Relaxed structures from a DFT study of interstitial H in amorphous In-Zn oxide (In:Zn = 1:3)

They can include metastable forms and reference structures, such as a clean host or a free molecule. Learned potentials proposed many of the starting structures, and made any amorphous part.

A periodic cell (In18O81Zn54), relaxed in r2SCAN:
153
Lattice="12.3963 0 0 0 12.3963 0 0 0 12.3963" pbc="T T T"
O 2.879 4.49 0.118
In 10.059 6.832 0.076
Zn 5.55 2.065 0.169
O 1.75 7.237 0.169
O 11.122 8.704 0.243
O 10.459 2.097 0.261
Zn 5.187 11.357 0.347
O 1.595 1.479 0.4
Zn 7.338 4.448 0.385
O 9.131 5.055 0.69
Zn 3.328 8.217 0.785
Zn 0.59 5.832 1.115
Zn 7.151 8.898 1.092
O 1.241 10.273 1.052
Zn 8.758 2.271 1.186
O 4.746 6.731 1.175
Zn 12.248 2.018 1.267
O 4.726 0.689 1.36
O 5.814 3.752 1.388
Zn 12.192 11.517 1.38
O 8.757 7.937 1.526
O 6.63 10.707 1.463
In 8.577 11.279 1.685
Zn 2.827 0.922 1.833
In 3.942 4.779 1.796
O 12.063 3.877 1.854
O 11.416 6.641 2.136
Zn 10.533 8.859 2.116
O 8.068 0.753 2.219
O 10.485 10.851 2.299
In 10.254 4.738 2.491
O 1.999 5.495 2.583
O 12.107 0.597 2.693
O 3.362 8.596 2.672
Zn 6.09 0.475 2.75
O 8.644 3.416 2.847
Zn 2.004 10.011 2.86
In 5.234 7.676 3.042
O 2.297 2.337 3.2
Zn 1.047 3.886 3.225
O 2.392 11.907 3.297
O 6.68 6.044 3.416
O 6.875 8.826 3.441
In 6.511 3.948 3.483
In 8.386 7.311 3.654
O 4.428 4.339 3.759
Zn 8.515 1.758 3.908
O 0.956 8.625 3.943
Zn 10.792 11.961 3.934
In 2.355 7.013 3.977
O 10.092 8.559 3.992
O 6.566 1.961 4.061
In 1.048 0.979 4.285
O 9.938 5.809 4.3
In 11.667 7.144 4.279
O 5.693 11.746 4.309
Zn 3.65 2.82 4.539
Zn 3.793 11.633 4.658
O 0.062 2.97 4.775
O 4.245 7.189 4.836
Zn 6.848 10.278 4.756
O 9.971 1.072 4.891
O 8.684 10.911 4.992
O 0.86 5.982 5.144
O 11.887 10.987 5.346
Zn 5.955 6.152 5.446
O 4.037 1.159 5.482
Zn 5.965 0.881 5.616
O 3.053 10.161 5.64
O 7.803 6.962 5.719
Zn 10.8 2.615 5.779
In 10.201 9.666 5.81
O 6.289 4.232 5.883
In 1.057 9.522 5.936
Zn 0.996 4.157 5.968
Zn 9.148 5.619 6.143
Zn 8.756 0.07 6.172
O 11.752 8.18 6.236
O 1.224 0.724 6.333
O 2.893 3.554 6.404
O 9.316 3.726 6.404
In 4.07 8.655 6.644
O 6.054 9.8 6.591
Zn 4.674 4.266 6.815
O 7.344 1.139 6.885
Zn 7.561 3.092 6.946
Zn 0.441 6.69 7.136
O 5.317 7.077 7.138
Zn 12.266 11.972 7.128
In 2.976 1.401 7.249
O 2.115 7.918 7.213
In 7.237 8.186 7.29
O 10.117 11.728 7.395
O 9.197 8.887 7.504
O 0.351 4.762 7.709
O 11.162 2.377 7.773
O 1.092 10.476 7.927
O 9.726 5.995 8.036
Zn 10.676 4.26 8.12
Zn 5.66 10.895 8.229
O 4.261 0.009 8.303
Zn 2.318 4.351 8.414
Zn 10.373 0.83 8.621
O 4.318 4.723 8.63
Zn 9.166 10.549 8.601
Zn 0.34 2.216 8.84
Zn 10.409 7.843 8.827
O 4.192 9.647 8.847
Zn 2.77 11.071 8.83
O 2.263 2.384 8.946
O 7.143 3.667 8.86
Zn 5.036 6.545 8.945
Zn 1.458 8.573 8.925
O 12.299 7.338 9.006
O 6.979 7.199 9.119
O 12.204 0.218 9.162
O 7.358 10.357 9.337
In 8.301 5.612 9.615
Zn 12.309 10.707 9.623
O 10.601 9.799 9.686
O 9.029 0.688 10.006
Zn 5.441 3.874 9.988
O 9.761 4.006 10.068
Zn 4.284 0.676 10.194
In 8.251 2.57 10.206
O 1.804 4.962 10.156
Zn 0.15 5.898 10.173
Zn 7.721 8.583 10.339
O 2.507 12.168 10.532
O 4.229 7.115 10.596
O 9.255 7.337 10.583
Zn 4.671 9.064 10.638
O 1.247 9.556 10.575
Zn 7.524 11.748 10.743
O 0.184 2.587 10.787
O 4.42 2.508 10.954
Zn 0.728 0.607 11.08
O 6.641 5.164 11.08
In 2.259 3.018 11.228
O 5.798 12.348 11.173
Zn 2.796 6.081 11.356
Zn 10.178 0.483 11.637
Zn 11.088 3.696 11.56
Zn 10.444 10.11 11.552
O 6.416 8.521 11.744
Zn 2.293 10.781 11.845
O 11.722 5.556 11.855
Zn 5.734 6.677 11.864
O 11.753 11.773 11.863
O 8.947 11.271 12.02
O 7.473 2.466 12.098
Zn 0.596 8.723 12.248
O 3.963 9.873 12.266

A periodic cell (HIn18O81Zn54, charge +1), relaxed in r2SCAN:
154
Lattice="12.3963 0 0 0 12.3963 0 0 0 12.3963" pbc="T T T"
Zn 5.555 2.065 0.167
O 2.785 4.499 0.158
O 1.75 7.234 0.179
O 10.45 2.126 0.258
In 10.122 6.814 0.26
O 11.119 8.727 0.292
Zn 5.186 11.357 0.339
O 1.595 1.467 0.387
Zn 7.338 4.465 0.389
O 9.14 5.038 0.728
Zn 3.318 8.217 0.807
Zn 0.632 5.787 1.114
O 1.231 10.268 1.071
Zn 12.256 2.019 1.24
Zn 8.751 2.298 1.19
O 4.722 6.718 1.185
Zn 7.138 8.912 1.152
O 4.716 0.694 1.346
O 5.805 3.764 1.378
Zn 12.211 11.539 1.392
O 6.618 10.731 1.481
O 8.761 7.955 1.572
In 8.556 11.326 1.672
Zn 2.824 0.916 1.826
O 12.081 3.867 1.841
In 3.925 4.763 1.799
Zn 10.506 8.95 2.146
O 8.038 0.79 2.211
O 11.431 6.589 2.152
O 10.468 10.915 2.301
In 10.275 4.684 2.535
O 1.998 5.487 2.621
Zn 6.065 0.481 2.747
O 12.124 0.625 2.69
O 3.339 8.576 2.7
O 8.638 3.412 2.878
Zn 1.992 9.999 2.88
In 5.219 7.648 3.052
O 2.313 2.324 3.205
Zn 1.06 3.857 3.216
O 2.382 11.896 3.297
O 6.678 6.041 3.419
O 6.856 8.817 3.43
In 6.504 3.949 3.478
In 8.382 7.308 3.66
O 4.426 4.343 3.767
Zn 8.479 1.746 3.921
Zn 10.8 12.049 3.903
In 2.353 7.007 3.999
O 0.933 8.608 3.994
O 10.106 8.56 3.997
O 6.534 1.965 4.068
In 1.067 0.967 4.295
O 9.939 5.806 4.309
In 11.659 7.133 4.299
O 5.669 11.752 4.302
Zn 3.671 2.811 4.539
Zn 6.819 10.284 4.726
Zn 3.779 11.63 4.659
O 0.052 2.956 4.759
O 9.946 1.083 4.907
O 4.246 7.187 4.863
O 8.637 10.97 4.929
O 0.857 5.978 5.181
O 11.912 11.028 5.322
O 4.022 1.152 5.487
Zn 5.941 6.146 5.458
Zn 5.95 0.87 5.619
O 7.795 6.95 5.718
In 10.187 9.786 5.718
O 3.043 10.165 5.652
Zn 10.805 2.599 5.787
O 6.301 4.235 5.892
Zn 1.004 4.1 5.964
In 1.052 9.532 5.958
Zn 9.081 5.552 6.097
Zn 8.729 0.076 6.184
O 1.22 0.741 6.35
O 11.7 8.197 6.299
O 2.901 3.55 6.427
O 9.317 3.7 6.434
In 4.091 8.671 6.642
O 6.055 9.815 6.586
Zn 4.686 4.251 6.824
O 7.315 1.13 6.903
Zn 7.548 3.073 6.96
Zn 0.663 6.594 7.127
Zn 12.275 11.982 7.141
O 5.341 7.095 7.162
O 2.146 7.928 7.217
In 2.981 1.396 7.261
In 7.24 8.203 7.27
O 9.201 8.926 7.389
O 10.103 11.687 7.384
O 0.36 4.696 7.708
O 11.158 2.344 7.774
O 1.077 10.46 7.939
O 9.729 5.996 7.987
Zn 10.666 7.757 8.037
Zn 10.691 4.242 8.101
Zn 5.654 10.914 8.227
O 4.256 0.008 8.315
Zn 2.345 4.317 8.433
Zn 10.357 0.799 8.609
O 4.34 4.724 8.637
Zn 9.213 10.479 8.625
Zn 0.334 2.207 8.843
Zn 2.763 11.072 8.841
O 7.168 3.704 8.864
O 12.341 7.301 8.93
Zn 1.477 8.572 8.94
O 4.191 9.647 8.853
O 2.26 2.36 8.969
Zn 5.049 6.551 8.954
O 7.042 7.239 9.127
O 12.177 0.175 9.173
O 7.369 10.387 9.318
In 8.32 5.635 9.579
Zn 12.265 10.652 9.622
O 10.575 9.684 9.75
O 9.027 0.721 10.004
Zn 5.465 3.884 9.998
O 9.778 4.072 10.054
O 1.8 4.972 10.148
Zn 4.272 0.691 10.206
In 8.281 2.613 10.214
Zn 0.136 5.906 10.165
H 9.932 7.987 10.341
Zn 7.588 8.679 10.349
O 2.502 12.157 10.536
O 4.239 7.102 10.603
O 1.229 9.539 10.589
Zn 4.606 9.059 10.655
Zn 7.529 11.803 10.717
O 0.17 2.585 10.785
O 9.223 7.445 10.759
O 4.418 2.534 10.962
Zn 0.724 0.596 11.06
O 6.687 5.207 11.074
In 2.248 3.018 11.236
O 5.793 12.354 11.167
Zn 2.788 6.081 11.359
Zn 10.177 0.514 11.637
Zn 11.096 3.716 11.565
Zn 10.467 10.166 11.604
O 6.388 8.524 11.806
O 11.723 5.579 11.851
Zn 5.731 6.677 11.893
Zn 2.273 10.783 11.859
O 11.745 11.792 11.883
O 8.938 11.305 12.011
O 7.474 2.492 12.091
Zn 0.591 8.715 12.278
O 3.942 9.874 12.284

A periodic cell (HIn18O81Zn54, charge +1), relaxed in HSE06:
154
Lattice="12.3963 0 0 0 12.3963 0 0 0 12.3963" pbc="T T T"
Zn 5.54 2.101 0.176
O 2.844 4.486 0.15
O 1.755 7.236 0.182
O 10.452 2.13 0.254
In 10.12 6.823 0.259
O 11.114 8.723 0.293
Zn 5.21 11.362 0.332
O 1.599 1.482 0.397
Zn 7.341 4.48 0.379
O 9.14 5.061 0.736
Zn 3.324 8.217 0.823
Zn 0.619 5.817 1.128
O 1.233 10.262 1.081
Zn 8.751 2.31 1.184
O 4.734 6.721 1.2
Zn 7.131 8.916 1.172
O 4.728 0.703 1.34
Zn 12.251 2.021 1.255
O 5.81 3.788 1.378
Zn 12.211 11.531 1.396
O 6.651 10.749 1.482
O 8.762 7.952 1.582
In 8.573 11.357 1.634
Zn 2.834 0.924 1.833
In 3.931 4.779 1.804
O 12.061 3.87 1.86
Zn 10.488 8.948 2.15
O 8.053 0.797 2.203
O 11.425 6.598 2.159
O 10.454 10.913 2.298
In 10.266 4.701 2.528
O 2.002 5.491 2.616
Zn 6.077 0.471 2.742
O 12.133 0.614 2.703
O 3.339 8.56 2.715
O 8.638 3.429 2.866
Zn 2.003 9.997 2.887
In 5.204 7.622 3.075
O 2.309 2.33 3.21
Zn 1.052 3.865 3.217
O 2.385 11.9 3.304
O 6.679 6.035 3.436
O 6.83 8.799 3.411
In 6.498 3.95 3.464
O 4.433 4.334 3.75
In 8.372 7.311 3.659
Zn 8.485 1.764 3.905
Zn 10.808 12.037 3.911
O 6.537 1.976 4.047
In 2.34 7.004 3.999
O 10.099 8.546 4.003
O 0.93 8.597 4.005
In 1.08 0.978 4.288
O 9.932 5.814 4.294
In 11.653 7.131 4.297
O 5.666 11.751 4.299
Zn 3.663 2.817 4.544
Zn 6.812 10.279 4.715
Zn 3.775 11.631 4.676
O 0.064 2.952 4.772
O 9.939 1.077 4.895
O 4.223 7.163 4.866
O 8.632 10.941 4.954
O 0.845 5.971 5.161
O 11.892 10.991 5.333
O 4.021 1.154 5.496
Zn 5.955 6.138 5.464
Zn 5.95 0.884 5.596
O 3.036 10.143 5.644
O 7.796 6.962 5.715
In 10.179 9.762 5.715
Zn 10.807 2.581 5.787
O 6.286 4.23 5.904
Zn 1.008 4.1 5.977
In 1.048 9.518 5.959
Zn 9.084 5.555 6.085
Zn 8.737 0.063 6.181
O 1.226 0.717 6.329
O 11.697 8.175 6.294
O 2.905 3.539 6.42
O 9.325 3.704 6.432
In 4.081 8.658 6.632
O 6.043 9.796 6.583
Zn 4.675 4.253 6.841
O 7.321 1.136 6.875
Zn 7.552 3.075 6.961
Zn 0.655 6.598 7.115
Zn 12.274 11.969 7.135
O 5.337 7.103 7.157
O 2.14 7.929 7.206
In 2.968 1.39 7.251
In 7.236 8.204 7.263
O 9.199 8.917 7.381
O 10.106 11.696 7.394
O 0.375 4.707 7.715
O 11.166 2.348 7.776
O 1.07 10.449 7.935
O 9.714 5.989 7.988
Zn 10.66 7.74 8.033
Zn 10.675 4.235 8.091
Zn 5.637 10.895 8.226
O 4.233 0.006 8.304
Zn 2.344 4.307 8.454
Zn 10.362 0.802 8.61
O 4.337 4.733 8.65
Zn 9.225 10.465 8.615
Zn 2.759 11.071 8.846
Zn 0.335 2.196 8.857
O 7.178 3.702 8.876
O 12.335 7.295 8.932
Zn 1.452 8.572 8.929
O 4.18 9.641 8.857
O 2.262 2.353 8.956
Zn 5.052 6.556 8.952
O 7.051 7.24 9.111
O 12.18 0.178 9.175
O 7.378 10.38 9.306
In 8.316 5.639 9.576
Zn 12.266 10.658 9.626
O 10.577 9.686 9.757
O 9.028 0.755 10.003
Zn 5.466 3.884 9.999
O 9.772 4.086 10.061
Zn 4.269 0.683 10.201
In 8.288 2.633 10.228
O 1.802 4.964 10.171
Zn 0.144 5.903 10.168
H 9.927 7.997 10.35
Zn 7.585 8.674 10.345
O 2.498 12.15 10.546
O 4.241 7.106 10.605
O 1.226 9.537 10.589
Zn 4.598 9.061 10.663
Zn 7.54 11.811 10.687
O 0.187 2.591 10.795
O 9.227 7.445 10.76
O 4.414 2.528 10.956
Zn 0.737 0.602 11.073
O 6.692 5.223 11.068
O 5.791 12.318 11.135
In 2.252 3.023 11.249
Zn 2.798 6.075 11.373
Zn 10.192 0.522 11.622
Zn 11.102 3.724 11.569
Zn 10.473 10.169 11.608
O 6.401 8.532 11.814
O 11.718 5.592 11.857
Zn 5.73 6.695 11.89
Zn 2.278 10.762 11.857
O 11.753 11.797 11.887
O 8.948 11.321 11.992
O 7.471 2.51 12.087
Zn 0.591 8.718 12.283
O 3.948 9.874 12.296

A periodic cell (In18O81Zn54), relaxed in HSE06:
153
Lattice="12.3963 0 0 0 12.3963 0 0 0 12.3963" pbc="T T T"
O 2.926 4.477 0.115
In 10.052 6.838 0.071
Zn 5.537 2.098 0.178
O 1.757 7.239 0.171
O 11.116 8.696 0.24
O 10.463 2.099 0.256
Zn 5.213 11.363 0.339
O 1.6 1.492 0.407
Zn 7.34 4.463 0.376
O 9.132 5.076 0.7
Zn 3.334 8.218 0.802
Zn 0.582 5.857 1.127
Zn 7.141 8.905 1.129
O 1.243 10.264 1.061
Zn 8.762 2.287 1.181
O 4.755 6.731 1.19
Zn 12.245 2.02 1.28
O 4.737 0.698 1.352
O 5.818 3.775 1.387
Zn 12.194 11.508 1.384
O 8.757 7.932 1.535
O 6.666 10.736 1.466
In 8.6 11.314 1.639
Zn 2.836 0.927 1.839
In 3.945 4.79 1.8
O 12.043 3.878 1.872
Zn 10.516 8.855 2.117
O 8.086 0.762 2.208
O 11.418 6.647 2.152
O 10.473 10.849 2.295
In 10.248 4.756 2.487
O 2.004 5.498 2.579
Zn 6.106 0.458 2.741
O 12.117 0.587 2.706
O 3.361 8.578 2.689
O 8.645 3.434 2.837
Zn 2.013 10.005 2.869
In 5.215 7.64 3.066
O 2.292 2.341 3.204
Zn 1.036 3.893 3.227
O 2.395 11.909 3.303
O 6.681 6.036 3.434
O 6.845 8.806 3.409
In 6.505 3.947 3.469
O 4.434 4.327 3.742
In 8.376 7.313 3.65
Zn 8.519 1.774 3.891
Zn 10.801 11.953 3.939
O 6.567 1.97 4.036
In 2.337 7.009 3.977
O 10.083 8.545 3.996
O 0.955 8.616 3.954
In 1.06 0.989 4.279
O 9.928 5.819 4.287
In 11.66 7.141 4.28
O 5.689 11.743 4.304
Zn 3.643 2.823 4.541
Zn 6.839 10.269 4.74
Zn 3.789 11.631 4.674
O 0.072 2.964 4.787
O 4.219 7.162 4.841
O 9.962 1.066 4.88
O 8.673 10.878 5.021
O 0.847 5.972 5.124
O 11.869 10.955 5.356
O 4.035 1.159 5.49
Zn 5.97 6.143 5.456
Zn 5.965 0.894 5.59
O 3.044 10.139 5.635
O 7.803 6.979 5.716
Zn 10.801 2.598 5.781
In 10.195 9.642 5.803
O 6.275 4.226 5.892
In 1.052 9.508 5.938
Zn 1 4.157 5.98
Zn 9.147 5.626 6.135
Zn 8.762 0.058 6.167
O 11.749 8.167 6.226
O 1.229 0.704 6.314
O 2.897 3.544 6.398
O 9.325 3.733 6.407
In 4.059 8.641 6.634
O 6.04 9.78 6.586
Zn 4.663 4.267 6.83
O 7.348 1.145 6.854
Zn 7.564 3.093 6.947
Zn 0.44 6.687 7.133
O 5.314 7.085 7.133
Zn 12.266 11.962 7.122
In 2.964 1.396 7.239
O 2.11 7.919 7.205
In 7.233 8.191 7.284
O 10.119 11.741 7.404
O 9.196 8.877 7.495
O 0.365 4.767 7.717
O 11.168 2.381 7.775
O 1.087 10.468 7.924
O 9.71 5.992 8.039
Zn 10.653 4.253 8.111
Zn 5.644 10.877 8.224
O 4.239 0.008 8.293
Zn 2.319 4.342 8.434
Zn 10.377 0.834 8.621
O 4.318 4.732 8.641
Zn 9.182 10.532 8.587
Zn 10.405 7.835 8.832
Zn 2.768 11.07 8.835
Zn 0.341 2.212 8.853
O 2.266 2.377 8.934
O 7.153 3.666 8.873
Zn 5.039 6.552 8.943
Zn 1.434 8.575 8.916
O 4.185 9.641 8.853
O 12.295 7.33 9.008
O 6.984 7.204 9.104
O 12.206 0.222 9.165
O 7.367 10.354 9.32
In 8.299 5.622 9.614
Zn 12.312 10.714 9.624
O 10.608 9.797 9.686
O 9.029 0.725 10.005
Zn 5.444 3.875 9.989
O 9.758 4.022 10.076
Zn 4.279 0.67 10.19
In 8.259 2.594 10.221
O 1.808 4.956 10.178
Zn 0.158 5.893 10.178
Zn 7.707 8.582 10.339
O 2.503 12.161 10.542
O 4.234 7.118 10.601
O 9.245 7.332 10.587
Zn 4.663 9.065 10.649
O 1.243 9.554 10.575
Zn 7.535 11.761 10.707
O 0.202 2.595 10.796
O 4.415 2.505 10.949
Zn 0.741 0.614 11.09
O 6.647 5.181 11.074
O 5.798 12.317 11.14
In 2.264 3.024 11.241
Zn 2.807 6.077 11.37
Zn 10.195 0.492 11.618
Zn 11.094 3.703 11.564
Zn 10.456 10.113 11.551
O 6.428 8.529 11.764
Zn 2.297 10.761 11.843
O 11.716 5.569 11.861
Zn 5.734 6.694 11.865
O 11.761 11.778 11.867
O 8.959 11.284 11.993
O 7.471 2.484 12.096
Zn 0.595 8.723 12.254
O 3.969 9.875 12.28

A periodic cell (HIn18O81Zn54, charge -1), relaxed in r2SCAN:
154
Lattice="12.3963 0 0 0 12.3963 0 0 0 12.3963" pbc="T T T"
O 3.059 4.521 0.038
In 10.019 6.872 0.03
O 1.763 7.293 0.17
O 11.106 8.722 0.203
O 10.426 2.108 0.313
Zn 5.441 2.181 0.256
Zn 7.374 4.409 0.339
O 1.618 1.523 0.43
Zn 5.201 11.394 0.355
O 9.039 5.211 0.786
Zn 3.341 8.269 0.762
Zn 7.184 8.891 0.937
O 1.227 10.301 1.024
Zn 0.548 5.934 1.124
O 4.769 6.822 1.167
Zn 12.224 2.046 1.256
Zn 8.722 2.165 1.26
O 4.751 0.705 1.387
O 5.809 3.82 1.397
O 6.625 10.643 1.426
Zn 12.172 11.534 1.365
O 8.761 8.015 1.513
Zn 2.836 0.943 1.845
In 3.964 4.876 1.792
In 8.552 11.237 1.784
O 12.041 3.902 1.866
Zn 10.584 8.823 2.121
O 11.421 6.737 2.181
O 10.504 10.821 2.301
O 8.11 0.708 2.395
In 10.232 4.764 2.47
O 2.001 5.546 2.511
O 3.37 8.674 2.648
O 12.109 0.611 2.673
Zn 6.141 0.558 2.791
O 8.605 3.441 2.788
Zn 1.976 10.059 2.835
In 5.265 7.794 3.022
O 2.309 2.372 3.199
Zn 1.069 3.919 3.166
O 2.38 11.941 3.289
O 6.66 6.096 3.382
In 6.508 4.002 3.472
O 6.909 8.865 3.533
In 8.383 7.326 3.658
O 4.417 4.393 3.753
In 2.367 7.087 3.905
O 0.959 8.69 3.93
Zn 10.789 11.961 3.912
O 10.086 8.555 4.011
O 6.539 2.028 4.109
Zn 8.552 2.018 4.141
In 1.03 1.027 4.269
O 9.941 5.798 4.289
In 11.663 7.146 4.303
O 5.689 11.758 4.291
Zn 3.698 2.831 4.518
Zn 3.786 11.659 4.636
O 0.059 3.005 4.745
O 4.246 7.266 4.797
Zn 6.846 10.316 4.811
O 10.025 1.033 4.897
O 8.694 10.889 5.01
O 0.916 6.031 5.06
Zn 5.899 6.179 5.403
O 11.874 10.988 5.355
O 4.011 1.15 5.467
Zn 5.932 0.869 5.622
O 7.793 6.889 5.706
O 3.061 10.212 5.66
Zn 10.814 2.625 5.779
O 9.008 3.432 5.823
Zn 1.116 4.192 5.828
In 10.208 9.656 5.816
O 6.251 4.277 5.896
In 1.065 9.575 5.926
Zn 9.032 5.369 6.032
Zn 8.758 0.081 6.133
O 11.784 8.195 6.235
O 1.182 0.758 6.316
O 2.938 3.533 6.349
O 6.082 9.801 6.628
In 4.08 8.704 6.652
Zn 4.658 4.301 6.839
O 7.294 1.037 6.916
Zn 7.465 3.018 6.937
Zn 0.519 6.75 7.098
O 5.286 7.095 7.123
Zn 12.218 12.011 7.116
In 2.935 1.44 7.233
O 2.123 7.986 7.226
In 7.259 8.136 7.249
O 10.098 11.777 7.406
O 0.543 4.842 7.533
O 9.225 8.852 7.529
O 11.071 2.522 7.762
O 9.606 5.707 7.885
O 1.06 10.522 7.928
Zn 11.02 4.462 8.207
O 4.226 0.044 8.28
Zn 5.678 10.93 8.251
Zn 2.287 4.4 8.436
Zn 10.3 0.928 8.591
O 4.263 4.757 8.642
Zn 9.163 10.577 8.58
O 7.03 3.551 8.822
O 4.191 9.693 8.829
Zn 2.756 11.099 8.79
Zn 0.264 2.251 8.888
O 2.197 2.431 8.927
Zn 5.017 6.569 8.933
Zn 10.446 7.932 8.88
Zn 1.402 8.605 8.929
O 12.279 7.331 9.001
O 12.138 0.293 9.119
O 6.989 7.114 9.064
O 7.38 10.324 9.325
In 8.278 5.51 9.564
Zn 12.293 10.797 9.632
H 11.566 4.444 9.728
O 10.592 9.864 9.705
O 9.002 0.67 10.011
Zn 5.352 3.88 9.997
Zn 4.265 0.666 10.185
O 1.767 4.982 10.195
Zn 0.016 5.803 10.153
Zn 7.731 8.528 10.241
In 8.025 2.459 10.264
O 9.373 3.972 10.475
O 9.277 7.301 10.48
O 2.469 12.187 10.513
O 4.201 7.164 10.568
Zn 4.684 9.108 10.615
O 1.214 9.6 10.563
Zn 7.533 11.674 10.779
O 0.163 2.55 10.862
O 4.391 2.468 10.963
Zn 0.737 0.632 11.117
O 6.561 5.118 11.066
O 5.75 12.178 11.053
In 2.234 3.062 11.246
Zn 2.757 6.133 11.333
Zn 11.014 3.73 11.54
Zn 10.148 0.53 11.648
O 6.42 8.487 11.638
Zn 10.421 10.169 11.577
Zn 5.691 6.653 11.828
Zn 2.295 10.793 11.823
O 11.735 11.813 11.847
O 11.696 5.612 11.97
O 8.933 11.31 12.094
O 7.378 2.353 12.209
Zn 0.576 8.742 12.218
O 3.969 9.908 12.246

A periodic cell (HIn18O81Zn54, charge -1), relaxed in HSE06:
154
Lattice="12.3963 0 0 0 12.3963 0 0 0 12.3963" pbc="T T T"
In 10.012 6.879 0.026
O 3.045 4.511 0.055
Zn 5.448 2.189 0.245
O 1.77 7.296 0.173
O 11.102 8.717 0.202
O 10.432 2.111 0.297
Zn 7.372 4.427 0.325
Zn 5.223 11.408 0.342
O 1.62 1.529 0.437
O 9.046 5.221 0.782
Zn 3.348 8.266 0.783
O 1.235 10.291 1.035
Zn 0.547 5.95 1.133
Zn 7.16 8.92 1.052
O 4.763 6.798 1.183
Zn 12.219 2.048 1.265
Zn 8.732 2.2 1.253
O 4.758 0.717 1.379
O 5.807 3.837 1.383
O 6.678 10.727 1.425
Zn 12.185 11.529 1.368
O 8.766 7.997 1.523
In 8.602 11.316 1.702
In 3.952 4.861 1.792
Zn 2.846 0.947 1.852
O 12.016 3.9 1.883
Zn 10.559 8.823 2.122
O 11.427 6.739 2.197
O 10.498 10.825 2.293
O 8.135 0.737 2.383
In 10.225 4.788 2.464
O 2.002 5.543 2.521
O 12.12 0.603 2.684
O 3.368 8.641 2.671
Zn 6.165 0.526 2.776
O 8.605 3.468 2.78
Zn 1.989 10.046 2.846
In 5.227 7.71 3.055
O 2.302 2.375 3.2
Zn 1.05 3.923 3.173
O 2.382 11.937 3.293
In 6.498 3.992 3.446
O 6.663 6.077 3.413
O 6.864 8.84 3.43
O 4.423 4.373 3.73
In 8.372 7.33 3.651
In 2.34 7.074 3.917
O 0.958 8.68 3.946
Zn 10.804 11.956 3.917
O 10.073 8.546 4.016
O 6.537 2.03 4.08
Zn 8.552 2.048 4.139
In 1.045 1.034 4.261
O 9.925 5.812 4.275
In 11.65 7.147 4.304
O 5.684 11.745 4.28
Zn 3.691 2.828 4.519
Zn 3.78 11.652 4.651
O 0.066 2.995 4.758
O 4.211 7.22 4.818
Zn 6.828 10.282 4.763
O 10.006 1.018 4.888
O 0.889 6.017 5.049
O 8.664 10.834 5.052
Zn 5.922 6.161 5.431
O 11.856 10.956 5.365
O 4.007 1.144 5.472
Zn 5.932 0.87 5.586
O 7.793 6.923 5.701
O 3.054 10.184 5.657
Zn 10.807 2.603 5.775
O 9.006 3.433 5.812
In 10.2 9.631 5.815
Zn 1.106 4.186 5.851
O 6.231 4.263 5.908
In 1.06 9.561 5.929
Zn 9.022 5.373 6.018
Zn 8.752 0.053 6.123
O 11.779 8.186 6.226
O 1.189 0.732 6.293
O 2.935 3.519 6.339
In 4.07 8.683 6.645
O 6.066 9.776 6.608
O 7.29 1.035 6.884
Zn 7.462 3.009 6.932
Zn 4.639 4.293 6.852
Zn 0.512 6.748 7.096
O 5.291 7.102 7.128
Zn 12.22 11.997 7.109
In 2.922 1.431 7.22
O 2.117 7.984 7.221
In 7.258 8.148 7.256
O 10.095 11.782 7.407
O 0.547 4.849 7.549
O 9.227 8.842 7.533
O 11.078 2.526 7.757
O 9.577 5.679 7.879
O 1.062 10.511 7.926
Zn 11.003 4.457 8.216
Zn 5.665 10.909 8.233
O 4.206 0.042 8.27
Zn 2.285 4.391 8.454
Zn 10.305 0.93 8.573
O 4.261 4.768 8.649
Zn 9.173 10.565 8.57
O 7.034 3.544 8.83
O 4.195 9.684 8.843
Zn 2.762 11.092 8.797
Zn 0.267 2.248 8.896
O 2.2 2.422 8.907
Zn 5.022 6.573 8.939
Zn 10.449 7.955 8.91
Zn 1.38 8.605 8.921
O 12.272 7.326 9.004
O 12.14 0.297 9.113
O 6.993 7.139 9.068
O 7.384 10.327 9.315
In 8.277 5.537 9.563
Zn 12.307 10.81 9.635
H 11.58 4.429 9.734
O 10.605 9.875 9.703
O 9.003 0.717 9.996
Zn 5.36 3.88 9.99
Zn 4.26 0.669 10.176
O 1.779 4.982 10.211
Zn 0.031 5.799 10.159
In 8.051 2.499 10.27
Zn 7.71 8.539 10.274
O 9.379 4.013 10.47
O 9.271 7.313 10.488
O 2.471 12.176 10.523
O 4.218 7.167 10.585
Zn 4.689 9.106 10.638
O 1.212 9.595 10.565
Zn 7.542 11.709 10.735
O 0.185 2.554 10.866
O 4.38 2.477 10.957
O 5.758 12.196 11.041
Zn 0.76 0.641 11.129
O 6.566 5.14 11.055
In 2.236 3.068 11.256
Zn 2.775 6.128 11.35
Zn 11.019 3.748 11.547
Zn 10.181 0.546 11.605
Zn 10.445 10.173 11.574
O 6.444 8.502 11.708
Zn 5.706 6.675 11.844
Zn 2.302 10.769 11.822
O 11.754 11.819 11.848
O 11.692 5.63 11.976
O 8.958 11.335 12.04
O 7.387 2.38 12.196
Zn 0.578 8.742 12.227
O 3.98 9.911 12.266
